Relaxed surfaces of CoFe6Au2 (I4/mmm)

Miller indices refer to the conventional cell with roughly a = 2.9 Å, c = 28.5 Å. A slab's termination, or an adsorbate's site, needn't be the most stable one. Unless it was free, the lattice is the bulk crystal's, which may come from another functional.

A (110) slab (10 Au, 5 Co and 30 Fe atoms, net moment 95.3 μB), relaxed in r2SCAN:
45
Lattice="4.0692 0 0 -2.0346 14.1914 0 0 0 22.3584" pbc="T T F"
Au -0.001 5.952 6.99
Au 2.036 8.24 6.99
Fe 0 2.836 7.126
Fe 2.034 4.218 7.146
Fe 0 9.974 7.146
Fe 2.034 11.356 7.126
Fe 2.035 1.382 7.192
Fe 0 12.809 7.192
Co 0 0 7.272
Fe 0 4.278 9.075
Au 2.034 6.057 9.098
Au 0 8.134 9.098
Fe 2.035 9.913 9.075
Co 2.035 0 9.188
Fe 0 1.41 9.18
Fe 2.035 2.867 9.154
Fe 0 11.324 9.154
Fe 2.035 12.782 9.18
Co 0 0 11.179
Fe 2.035 1.41 11.179
Fe 0 2.899 11.179
Fe 2.035 4.28 11.179
Au 0.001 6.009 11.179
Au 2.034 8.182 11.179
Fe 0 9.911 11.179
Fe 2.034 11.293 11.179
Fe 0 12.782 11.179
Co 2.035 0 13.171
Fe 0 1.41 13.179
Fe 2.035 2.867 13.205
Fe 0 11.324 13.205
Fe 2.035 12.782 13.179
Fe 0 4.278 13.284
Au 2.034 6.057 13.26
Au 0 8.134 13.26
Fe 2.035 9.913 13.284
Co 0 0 15.087
Fe 2.035 1.382 15.166
Fe 0 2.836 15.232
Fe 2.034 4.218 15.212
Fe 0 9.974 15.212
Fe 2.034 11.356 15.232
Fe 0 12.809 15.166
Au -0.001 5.952 15.368
Au 2.036 8.24 15.368

A (110) slab with F added as an adsorbate (20 Au, 10 Co, 1 F and 60 Fe atoms, net moment 191.9 μB), relaxed in r2SCAN with the first 54 atoms held:
91
Lattice="8.1384 0 0 -2.0346 14.1914 0 0 0 22.3584" pbc="T T F"
Au -0.001 5.952 5.74
Au 4.068 5.952 5.74
Au 2.036 8.24 5.74
Au 6.105 8.24 5.74
Fe 2.035 1.382 5.942
Fe 6.104 1.382 5.942
Fe 0 2.836 5.876
Fe 4.069 2.836 5.876
Fe 2.034 4.218 5.896
Fe 6.103 4.218 5.896
Fe 0 9.974 5.896
Fe 4.07 9.974 5.896
Fe 2.034 11.356 5.876
Fe 6.104 11.356 5.876
Fe 0 12.809 5.942
Fe 4.069 12.809 5.942
Co 0 0 6.022
Co 4.069 0 6.022
Fe 0 4.278 7.825
Fe 4.069 4.278 7.825
Au 2.034 6.057 7.848
Au 6.103 6.057 7.848
Au 0 8.134 7.848
Au 4.07 8.134 7.848
Fe 2.035 9.913 7.825
Fe 6.104 9.913 7.825
Co 2.035 0 7.938
Co 6.104 0 7.938
Fe 0 1.41 7.93
Fe 4.069 1.41 7.93
Fe 2.035 2.867 7.904
Fe 6.104 2.867 7.904
Fe 0 11.324 7.904
Fe 4.069 11.324 7.904
Fe 2.035 12.782 7.93
Fe 6.104 12.782 7.93
Co 0 0 9.929
Co 4.069 0 9.929
Fe 2.035 1.41 9.929
Fe 6.104 1.41 9.929
Fe 0 2.899 9.929
Fe 4.069 2.899 9.929
Fe 2.035 4.28 9.929
Fe 6.104 4.28 9.929
Au 0.001 6.009 9.929
Au 4.07 6.009 9.929
Au 2.034 8.182 9.929
Au 6.103 8.182 9.929
Fe 0 9.911 9.929
Fe 4.069 9.911 9.929
Fe 2.034 11.293 9.929
Fe 6.104 11.293 9.929
Fe 0 12.782 9.929
Fe 4.069 12.782 9.929
Co 6.108 0.007 11.913
Fe 0.004 1.413 11.927
Fe 4.071 1.415 11.923
Fe 2.031 12.781 11.933
Fe 6.115 12.78 11.932
Co 0.001 14.184 11.933
Fe 2.037 2.869 11.955
Fe 6.108 2.872 11.957
Fe 0 4.277 12.03
Fe 4.074 4.276 12.03
Au 2.033 6.032 11.997
Au 6.113 6.053 12.013
Au 4.067 8.122 11.991
Au 0.002 8.151 12.022
Fe 6.101 9.905 12.018
Fe 0.004 11.306 11.996
Fe 4.058 11.328 11.952
Fe 2.037 9.909 12.061
Co 0.009 0.01 13.839
Co 4.091 0.022 13.819
Fe 2.043 1.396 13.914
Fe 6.112 1.394 13.92
Fe 4.061 9.945 13.939
Fe 6.068 11.341 13.942
Fe 4.083 12.838 13.898
Fe 0.004 2.841 13.982
Fe 4.078 2.839 13.984
Fe 2.042 4.213 13.973
Fe 6.11 4.226 13.973
Fe -0.051 9.903 14.028
Fe 2.111 11.394 14.024
Fe -0.003 12.879 14.002
Au 0.007 5.935 14.129
Au 4.079 5.94 14.126
Au 2.05 8.132 14.082
Au 6.081 8.207 14.108
F 0.576 11.328 15.361

A (110) slab with F added as an adsorbate (20 Au, 10 Co, 1 F and 60 Fe atoms, net moment 191.7 μB), relaxed in r2SCAN with the first 54 atoms held:
91
Lattice="8.1384 0 0 -2.0346 14.1914 0 0 0 22.3584" pbc="T T F"
Au -0.001 5.952 5.74
Au 4.068 5.952 5.74
Au 2.036 8.24 5.74
Au 6.105 8.24 5.74
Fe 2.035 1.382 5.942
Fe 6.104 1.382 5.942
Fe 0 2.836 5.876
Fe 4.069 2.836 5.876
Fe 2.034 4.218 5.896
Fe 6.103 4.218 5.896
Fe 0 9.974 5.896
Fe 4.07 9.974 5.896
Fe 2.034 11.356 5.876
Fe 6.104 11.356 5.876
Fe 0 12.809 5.942
Fe 4.069 12.809 5.942
Co 0 0 6.022
Co 4.069 0 6.022
Fe 0 4.278 7.825
Fe 4.069 4.278 7.825
Au 2.034 6.057 7.848
Au 6.103 6.057 7.848
Au 0 8.134 7.848
Au 4.07 8.134 7.848
Fe 2.035 9.913 7.825
Fe 6.104 9.913 7.825
Co 2.035 0 7.938
Co 6.104 0 7.938
Fe 0 1.41 7.93
Fe 4.069 1.41 7.93
Fe 2.035 2.867 7.904
Fe 6.104 2.867 7.904
Fe 0 11.324 7.904
Fe 4.069 11.324 7.904
Fe 2.035 12.782 7.93
Fe 6.104 12.782 7.93
Co 0 0 9.929
Co 4.069 0 9.929
Fe 2.035 1.41 9.929
Fe 6.104 1.41 9.929
Fe 0 2.899 9.929
Fe 4.069 2.899 9.929
Fe 2.035 4.28 9.929
Fe 6.104 4.28 9.929
Au 0.001 6.009 9.929
Au 4.07 6.009 9.929
Au 2.034 8.182 9.929
Au 6.103 8.182 9.929
Fe 0 9.911 9.929
Fe 4.069 9.911 9.929
Fe 2.034 11.293 9.929
Fe 6.104 11.293 9.929
Fe 0 12.782 9.929
Fe 4.069 12.782 9.929
Co 2.035 0 11.949
Co 6.105 0 11.915
Fe 0.001 1.405 11.944
Fe 4.066 1.41 11.934
Fe 6.104 2.879 11.946
Fe 4.068 11.313 11.946
Fe 2.031 12.781 11.934
Fe 6.105 12.786 11.943
Fe 2.034 2.868 11.963
Fe 0.004 4.295 12.019
Fe 4.069 4.291 12.027
Au 2.037 6.06 12.012
Au 6.106 6.063 12.01
Au 0.001 8.13 12.013
Au 4.068 8.131 12.008
Fe 2.032 9.898 12.028
Fe 6.108 9.898 12.018
Fe -0.001 11.323 11.963
Co 4.128 0 13.852
Co 8.085 -0.001 13.882
Fe 6.104 1.403 13.893
Fe 4.068 12.788 13.892
Fe 2.035 1.461 13.97
Fe -0.013 2.879 13.955
Fe 4.074 2.854 13.969
Fe 2.042 4.229 13.962
Fe 6.099 4.241 13.963
Fe 0.005 9.962 13.962
Fe 4.064 9.951 13.962
Fe 2.038 11.336 13.97
Fe 6.089 11.314 13.954
Fe -0.001 12.73 13.969
Au 0.003 5.949 14.122
Au 4.068 5.964 14.121
Au 2.033 8.227 14.122
Au 6.106 8.241 14.12
F 1.593 0 15.306

A (110) slab with F added as an adsorbate (20 Au, 10 Co, 1 F and 60 Fe atoms, net moment 191.8 μB), relaxed in r2SCAN with the first 54 atoms held:
91
Lattice="8.1384 0 0 -2.0346 14.1914 0 0 0 22.3584" pbc="T T F"
Au -0.001 5.952 5.74
Au 4.068 5.952 5.74
Au 2.036 8.24 5.74
Au 6.105 8.24 5.74
Fe 2.035 1.382 5.942
Fe 6.104 1.382 5.942
Fe 0 2.836 5.876
Fe 4.069 2.836 5.876
Fe 2.034 4.218 5.896
Fe 6.103 4.218 5.896
Fe 0 9.974 5.896
Fe 4.07 9.974 5.896
Fe 2.034 11.356 5.876
Fe 6.104 11.356 5.876
Fe 0 12.809 5.942
Fe 4.069 12.809 5.942
Co 0 0 6.022
Co 4.069 0 6.022
Fe 0 4.278 7.825
Fe 4.069 4.278 7.825
Au 2.034 6.057 7.848
Au 6.103 6.057 7.848
Au 0 8.134 7.848
Au 4.07 8.134 7.848
Fe 2.035 9.913 7.825
Fe 6.104 9.913 7.825
Co 2.035 0 7.938
Co 6.104 0 7.938
Fe 0 1.41 7.93
Fe 4.069 1.41 7.93
Fe 2.035 2.867 7.904
Fe 6.104 2.867 7.904
Fe 0 11.324 7.904
Fe 4.069 11.324 7.904
Fe 2.035 12.782 7.93
Fe 6.104 12.782 7.93
Co 0 0 9.929
Co 4.069 0 9.929
Fe 2.035 1.41 9.929
Fe 6.104 1.41 9.929
Fe 0 2.899 9.929
Fe 4.069 2.899 9.929
Fe 2.035 4.28 9.929
Fe 6.104 4.28 9.929
Au 0.001 6.009 9.929
Au 4.07 6.009 9.929
Au 2.034 8.182 9.929
Au 6.103 8.182 9.929
Fe 0 9.911 9.929
Fe 4.069 9.911 9.929
Fe 2.034 11.293 9.929
Fe 6.104 11.293 9.929
Fe 0 12.782 9.929
Fe 4.069 12.782 9.929
Co 6.109 -0.001 11.923
Fe -0.001 1.404 11.939
Fe 4.073 1.414 11.921
Fe 2.031 12.779 11.928
Fe 6.101 12.783 11.942
Co -0.001 14.189 11.932
Fe 2.035 2.872 11.952
Fe 6.109 2.875 11.954
Fe 0.009 4.289 12.026
Fe 4.067 4.276 12.028
Au 2.043 6.049 12.016
Au 6.101 6.04 12.009
Au -0.004 8.101 11.99
Au 4.072 8.129 12.002
Fe 2.023 9.898 12.024
Fe 6.11 9.915 12.045
Fe 0.001 11.338 11.962
Fe 4.073 11.313 11.963
Co 4.076 0.013 13.823
Co 8.119 0.035 13.89
Fe 2.064 1.416 13.898
Fe 6.102 1.394 13.909
Fe 0.005 9.916 13.903
Fe 4.013 12.804 13.906
Fe 0 2.842 13.977
Fe 4.077 2.852 13.981
Fe 2.033 4.219 13.973
Fe 6.115 4.225 13.972
Fe 4.082 9.932 13.964
Fe 2.041 11.327 13.978
Fe 6.109 11.325 14.04
Fe 0.072 12.823 13.968
Au 0.003 5.943 14.13
Au 4.072 5.936 14.128
Au 2.046 8.213 14.108
Au 6.109 8.186 14.103
F -1.481 12.779 15.334

A (110) slab (20 Au, 10 Co and 60 Fe atoms, net moment 191.4 μB), relaxed in r2SCAN with the first 54 atoms held:
90
Lattice="8.1384 0 0 -2.0346 14.1914 0 0 0 22.3584" pbc="T T F"
Au -0.001 5.952 5.74
Au 4.068 5.952 5.74
Au 2.036 8.24 5.74
Au 6.105 8.24 5.74
Fe 2.035 1.382 5.942
Fe 6.104 1.382 5.942
Fe 0 2.836 5.876
Fe 4.069 2.836 5.876
Fe 2.034 4.218 5.896
Fe 6.103 4.218 5.896
Fe 0 9.974 5.896
Fe 4.07 9.974 5.896
Fe 2.034 11.356 5.876
Fe 6.104 11.356 5.876
Fe 0 12.809 5.942
Fe 4.069 12.809 5.942
Co 0 0 6.022
Co 4.069 0 6.022
Fe 0 4.278 7.825
Fe 4.069 4.278 7.825
Au 2.034 6.057 7.848
Au 6.103 6.057 7.848
Au 0 8.134 7.848
Au 4.07 8.134 7.848
Fe 2.035 9.913 7.825
Fe 6.104 9.913 7.825
Co 2.035 0 7.938
Co 6.104 0 7.938
Fe 0 1.41 7.93
Fe 4.069 1.41 7.93
Fe 2.035 2.867 7.904
Fe 6.104 2.867 7.904
Fe 0 11.324 7.904
Fe 4.069 11.324 7.904
Fe 2.035 12.782 7.93
Fe 6.104 12.782 7.93
Co 0 0 9.929
Co 4.069 0 9.929
Fe 2.035 1.41 9.929
Fe 6.104 1.41 9.929
Fe 0 2.899 9.929
Fe 4.069 2.899 9.929
Fe 2.035 4.28 9.929
Fe 6.104 4.28 9.929
Au 0.001 6.009 9.929
Au 4.07 6.009 9.929
Au 2.034 8.182 9.929
Au 6.103 8.182 9.929
Fe 0 9.911 9.929
Fe 4.069 9.911 9.929
Fe 2.034 11.293 9.929
Fe 6.104 11.293 9.929
Fe 0 12.782 9.929
Fe 4.069 12.782 9.929
Co 2.035 0 11.921
Co 6.104 0 11.921
Fe 0 1.408 11.931
Fe 4.069 1.408 11.931
Fe 2.034 12.783 11.931
Fe 6.104 12.783 11.931
Fe 2.035 2.868 11.956
Fe 6.104 2.868 11.956
Fe 0 4.279 12.035
Fe 4.07 4.279 12.034
Au 2.035 6.054 12.013
Au 6.105 6.055 12.013
Au -0.001 8.136 12.013
Au 4.068 8.135 12.012
Fe 2.034 9.912 12.035
Fe 6.103 9.912 12.034
Fe -0.001 11.323 11.956
Fe 4.069 11.324 11.956
Co 0 0 13.841
Co 4.069 0 13.84
Fe 2.035 1.381 13.918
Fe 6.104 1.381 13.918
Fe 0 12.81 13.918
Fe 4.069 12.81 13.918
Fe 0.001 2.835 13.985
Fe 4.07 2.835 13.985
Fe 2.035 4.217 13.967
Fe 6.104 4.218 13.967
Fe 0 9.973 13.967
Fe 4.068 9.972 13.966
Fe 2.034 11.355 13.985
Fe 6.103 11.355 13.985
Au 0 5.953 14.119
Au 4.069 5.953 14.119
Au 2.035 8.235 14.118
Au 6.104 8.237 14.118
